Relaxed crystal structures

Fe8Co3 (C2/m), relaxed in r2SCAN:
{"group": "C2/m", "cell": {"a": 11.763, "b": 4.009, "c": 6.218, "beta": 120.41}, "sites": [["Fe", "4i", 0.0923, 0, 0.4531], ["Fe", "4i", 0.1808, 0, 0.9137], ["Fe", "4i", 0.3636, 0, 0.8169], ["Fe", "4i", 0.4521, 0, 0.2738], ["Co", "4i", 0.273, 0, 0.3641], ["Co", "2a", 0, 0, 0]]}

VFe (Fd-3m), relaxed in r2SCAN:
{"group": "Fd-3m", "origin": 2, "cell": {"a": 10.736}, "sites": [["V", "48f", 0.4351, 0.125, 0.125], ["Fe", "16c", 0, 0, 0], ["Fe", "32e", 0.2126, 0.2126, 0.2126]]}
